Relaxed point defects in BeCdTe2 (Pna21)

Each is one defect in a periodic cell, named by the atoms that it adds and removes. Nearby atoms may have rearranged, and its site needn't be the most stable one. Unless it was free, the lattice is the bulk crystal's, which may come from another functional.

Sb in place of one Te atom (Be12Cd12SbTe23, charge +2, atomic moments summing to 0.6 μB), relaxed in r2SCAN+rVV10:
48
Lattice="-7.3267 0 7.046 0 -8.608 7.046 7.3267 8.608 7.046" pbc="T T T"
Sb 0.546 0.48 2.341
Be -0.803 -1.089 3.758
Te 3.252 5.18 5.937
Te -0.47 -0.909 6.088
Te -4.418 1.271 6.331
Te -0.726 -5.594 6.441
Te 2.92 1.277 6.363
Te -0.735 3.01 6.375
Be 4.213 3.238 7.019
Cd 0.7 -3.241 7.062
Cd -3.079 -1.067 7.109
Be 0.568 1.068 7.072
Te -3.308 -5.134 9.465
Te 0.485 0.875 9.495
Te -3.248 3.432 9.455
Te 4.09 3.485 9.462
Te -6.424 -2.472 9.672
Te 4.399 -1.267 9.815
Te 0.726 5.539 9.837
Te 4.349 7.369 9.837
Te 0.767 -3.109 9.867
Te -2.79 -1.165 9.888
Be -4.136 -3.05 10.549
Cd -4.341 -7.511 10.598
Be 3.143 -3.23 10.555
Be -0.455 -1.087 10.585
Cd -4.323 1.117 10.628
Cd 3.054 1.084 10.582
Cd -0.656 3.185 10.596
Be 3.066 5.379 10.573
Cd -0.78 -5.311 10.67
Cd 6.44 2.855 10.734
Te -4.088 -3.417 12.955
Te -0.402 -0.888 13.009
Te 3.256 5.183 12.987
Te 2.91 1.293 13.377
Te -0.749 3.044 13.398
Be -6.769 -7.624 14.027
Be 0.562 1.098 14.04
Cd 0.623 5.401 13.957
Be -3.138 -5.377 14.058
Cd 0.675 -3.238 14.084
Cd -3.003 -1.073 14.068
Cd 4.301 -1.053 14.062
Be 4.208 3.228 14.073
Te 0.456 0.837 16.469
Be -0.583 -1.129 17.518
Te -0.478 -0.883 19.939

Sb in place of one Te atom (Be24Cd24SbTe47, charge -1), relaxed in r2SCAN+rVV10:
96
Lattice="-7.3267 -8.608 -7.046 -7.3267 8.608 -7.046 14.6535 0 -7.046" pbc="T T T"
Sb 0.378 0.809 -18.773
Be -0.544 -1.086 -17.654
Cd 2.838 1.043 -17.667
Be 3.129 -3.217 -17.647
Cd -4.287 1.07 -17.634
Te 3.23 -3.425 -15.191
Te -7.769 -0.885 -15.189
Te -0.43 -0.885 -15.188
Te 3.236 5.184 -15.192
Te 6.538 -5.57 -14.827
Te -4.445 1.264 -14.819
Te 2.887 1.27 -14.825
Te -0.789 3.04 -14.822
Te 6.545 3.04 -14.808
Be 4.196 -5.388 -14.106
Cd 0.644 -3.231 -14.093
Cd -10.355 -1.05 -14.056
Cd -3.001 -1.064 -14.096
Cd 4.304 -1.056 -14.105
Be -6.793 1.085 -14.12
Be 0.536 1.096 -14.126
Be -3.122 3.21 -14.117
Be 4.19 3.209 -14.115
Cd 0.646 5.346 -14.103
Te 0.434 -7.736 -11.665
Te -3.234 -5.194 -11.674
Te 4.094 -5.172 -11.659
Te -6.911 0.876 -11.67
Te 0.421 0.873 -11.669
Te 7.748 0.868 -11.673
Te -10.571 3.404 -11.657
Te -3.251 3.414 -11.663
Te 4.082 3.411 -11.659
Te 8.086 -3.063 -11.265
Te -6.54 -3.048 -11.29
Te 0.764 -3.042 -11.282
Te -10.203 -1.262 -11.267
Te -2.895 -1.268 -11.286
Te 4.443 -1.277 -11.291
Te 8.1 5.545 -11.276
Te 0.757 5.554 -11.29
Te 4.416 7.311 -11.277
Cd 6.746 -5.517 -10.623
Cd -7.993 -5.369 -10.569
Cd -0.652 -5.383 -10.568
Be -4.198 -3.228 -10.593
Be 3.117 -3.226 -10.601
Be 10.442 -3.23 -10.606
Be -7.867 -1.105 -10.595
Be -0.547 -1.092 -10.593
Be 6.794 -1.107 -10.598
Cd 3.008 1.049 -10.58
Cd -4.333 1.059 -10.571
Cd 10.333 1.057 -10.566
Cd -8.003 3.234 -10.567
Cd -0.665 3.223 -10.573
Cd 6.678 3.224 -10.571
Be -4.205 5.387 -10.59
Be 3.102 5.376 -10.594
Be -0.542 7.513 -10.594
Te -4.103 -3.429 -8.143
Te 3.235 -3.43 -8.148
Te -7.75 -0.898 -8.143
Te -0.433 -0.888 -8.142
Te 6.905 -0.889 -8.144
Te -4.099 5.196 -8.139
Te 3.229 5.182 -8.142
Te -4.445 -7.339 -7.779
Te -0.786 -5.576 -7.767
Te -4.451 1.267 -7.768
Te 2.882 1.261 -7.77
Te 10.214 1.26 -7.76
Te -0.788 3.036 -7.766
Te 6.546 3.031 -7.763
Be -6.8 -7.525 -7.061
Be -3.136 -5.396 -7.059
Cd 0.652 -3.248 -7.05
Cd 4.321 -1.072 -7.053
Be -6.803 1.083 -7.076
Be 0.53 1.086 -7.075
Be 7.864 1.083 -7.069
Be -3.14 3.221 -7.075
Be 4.196 3.213 -7.076
Cd -6.689 -3.256 -7.015
Cd -3.023 -1.071 -7.049
Cd 11.666 -1.072 -7.031
Cd -6.69 5.389 -7.03
Cd 0.644 5.373 -7.046
Te 0.426 0.881 -4.63
Te -3.246 3.408 -4.628
Te 0.778 -3.051 -4.248
Te -2.891 -1.271 -4.249
Te 4.439 -1.271 -4.248
Be -0.543 -1.101 -3.565
Cd 3.011 1.063 -3.52
Te -0.427 -0.888 -1.132

Sb in place of one Te atom (Be24Cd24SbTe47, atomic moments summing to 0.5 μB), relaxed in r2SCAN+rVV10:
96
Lattice="-7.3267 -8.608 -7.046 -7.3267 8.608 -7.046 14.6535 0 -7.046" pbc="T T T"
Sb 0.372 0.801 -18.785
Be 3.134 -3.212 -17.631
Be -0.519 -1.104 -17.616
Cd -4.293 1.062 -17.613
Cd 2.908 1.148 -17.585
Te 3.25 -3.429 -15.177
Te -7.751 -0.883 -15.18
Te -0.416 -0.894 -15.167
Te 3.246 5.189 -15.188
Te 6.557 -5.569 -14.825
Te -4.436 1.264 -14.807
Te 2.889 1.268 -14.783
Te -0.769 3.037 -14.799
Te 6.551 3.042 -14.801
Be 4.219 -5.398 -14.103
Cd 0.661 -3.244 -14.078
Cd -10.336 -1.059 -14.079
Cd -2.997 -1.065 -14.085
Cd 4.327 -1.067 -14.085
Be -6.787 1.089 -14.114
Be 0.535 1.083 -14.095
Be -3.118 3.21 -14.108
Be 4.202 3.224 -14.104
Cd 0.663 5.363 -14.084
Te 0.443 -7.725 -11.658
Te -3.24 -5.184 -11.661
Te -6.891 0.887 -11.664
Te 0.435 0.868 -11.65
Te 7.771 0.879 -11.665
Te -10.554 3.432 -11.664
Te -3.226 3.416 -11.657
Te 4.097 3.413 -11.652
Te 4.182 -5.216 -11.645
Te 0.815 -3.07 -11.272
Te -6.565 -3.026 -11.29
Te 8.125 -3.026 -11.283
Te -2.868 -1.275 -11.281
Te 4.461 -1.274 -11.28
Te -10.26 -1.215 -11.269
Te 8.111 5.544 -11.274
Te 0.786 5.564 -11.279
Te 4.448 7.328 -11.279
Cd -7.967 -5.375 -10.575
Cd -0.655 -5.378 -10.563
Cd 6.839 -5.431 -10.557
Be -4.206 -3.212 -10.59
Be 3.176 -3.244 -10.583
Be 10.471 -3.201 -10.595
Be -7.884 -1.068 -10.589
Be -0.513 -1.11 -10.584
Be 6.805 -1.085 -10.583
Cd -4.303 1.06 -10.565
Cd 3.02 1.055 -10.564
Cd 10.354 1.075 -10.561
Cd -7.973 3.236 -10.555
Cd -0.641 3.232 -10.563
Cd 6.683 3.221 -10.556
Be -4.187 5.389 -10.59
Be 3.133 5.38 -10.582
Be -0.522 7.518 -10.584
Te -4.09 -3.421 -8.143
Te 3.255 -3.427 -8.133
Te -7.745 -0.884 -8.139
Te -0.418 -0.892 -8.137
Te 6.916 -0.885 -8.133
Te -4.086 5.19 -8.138
Te 3.244 5.185 -8.134
Te -4.437 -7.342 -7.766
Te -0.781 -5.573 -7.762
Te -4.438 1.273 -7.764
Te 2.894 1.265 -7.762
Te 10.224 1.266 -7.756
Te -0.774 3.036 -7.761
Te 6.553 3.034 -7.752
Be -6.801 -7.538 -7.091
Be -3.132 -5.39 -7.068
Cd 0.663 -3.247 -7.05
Cd -3.009 -1.063 -7.051
Be -6.787 1.09 -7.068
Be 0.544 1.086 -7.075
Be 7.874 1.088 -7.063
Be -3.123 3.221 -7.069
Be 4.204 3.215 -7.063
Cd -6.672 -3.243 -7.036
Cd 4.331 -1.063 -7.042
Cd 11.668 -1.066 -7.041
Cd -6.674 5.382 -7.038
Cd 0.657 5.369 -7.046
Te 0.443 0.879 -4.63
Te -3.226 3.431 -4.618
Te -2.872 -1.254 -4.251
Te 0.79 -3.052 -4.249
Te 4.457 -1.266 -4.238
Be -0.526 -1.1 -3.571
Cd 3.021 1.063 -3.519
Te -0.421 -0.897 -1.136
